Relaxed structures from a DFT study of the reaction MoO2I2* → MoO2I* + I* on Mo(110) precovered with 8.9 C per nm²

They can include metastable forms and reference structures, such as a clean host or a free molecule. Learned potentials proposed many of the starting structures, and made any amorphous part.

A slab (C10Mo64), relaxed in rev-vdW-DF2 with the first 32 atoms held:
74
Lattice="10.9074 0 0 -3.6358 10.2836 0 0 0 25" pbc="T T F"
Mo 0 0 6
Mo 2.727 0 6
Mo 5.454 0 6
Mo 8.181 0 6
Mo -0.909 2.571 6
Mo 1.818 2.571 6
Mo 4.545 2.571 6
Mo 7.272 2.571 6
Mo -1.818 5.142 6
Mo 0.909 5.142 6
Mo 3.636 5.142 6
Mo 6.363 5.142 6
Mo -2.727 7.713 6
Mo 0 7.713 6
Mo 2.727 7.713 6
Mo 5.454 7.713 6
Mo 0.909 1.285 8.226
Mo 3.636 1.285 8.226
Mo 6.363 1.285 8.226
Mo 9.089 1.285 8.226
Mo 0 3.856 8.226
Mo 2.727 3.856 8.226
Mo 5.454 3.856 8.226
Mo 8.181 3.856 8.226
Mo -0.909 6.427 8.226
Mo 1.818 6.427 8.226
Mo 4.545 6.427 8.226
Mo 7.272 6.427 8.226
Mo -1.818 8.998 8.226
Mo 0.909 8.998 8.226
Mo 3.636 8.998 8.226
Mo 6.363 8.998 8.226
Mo 5.508 7.753 10.34
Mo -3.521 10.244 10.294
Mo 1.748 2.574 10.443
Mo -1.8 5.134 10.435
Mo -0.022 7.71 10.445
Mo 2.759 7.713 10.443
Mo 1.757 10.25 10.357
Mo 2.743 0.042 10.509
Mo 9.904 2.544 10.454
Mo 4.466 2.573 10.485
Mo 3.68 5.179 10.486
Mo 6.408 5.174 10.491
Mo -2.706 7.659 10.538
Mo 7.194 2.593 10.585
Mo 0.906 5.131 10.564
Mo 4.408 10.187 10.746
C 9.734 0.824 11.637
C 2.811 9.148 12.08
Mo 5.726 0.997 12.639
C 4.101 2.266 12.639
Mo 5.404 3.929 12.628
Mo 6.488 9.247 12.605
Mo 0.515 1.54 12.728
Mo 2.486 3.728 12.692
Mo -0.71 6.45 12.656
Mo 2.252 6.699 12.693
Mo 5.1 6.742 12.651
Mo 0.724 8.907 12.67
Mo -1.823 9.13 12.65
C 6.986 2.649 12.828
Mo 8.345 4.245 12.751
C 0.851 5.129 12.753
C 6.785 5.588 12.78
C 3.758 5.29 12.868
Mo 8.498 1.383 13.093
C 9.823 2.84 13.582
Mo 2.926 1.054 13.67
Mo 4.067 9.165 13.654
Mo 7.599 7.103 13.796
C 5.827 8.038 14.161
C 1.687 2.563 14.292
Mo 0.248 3.947 14.286
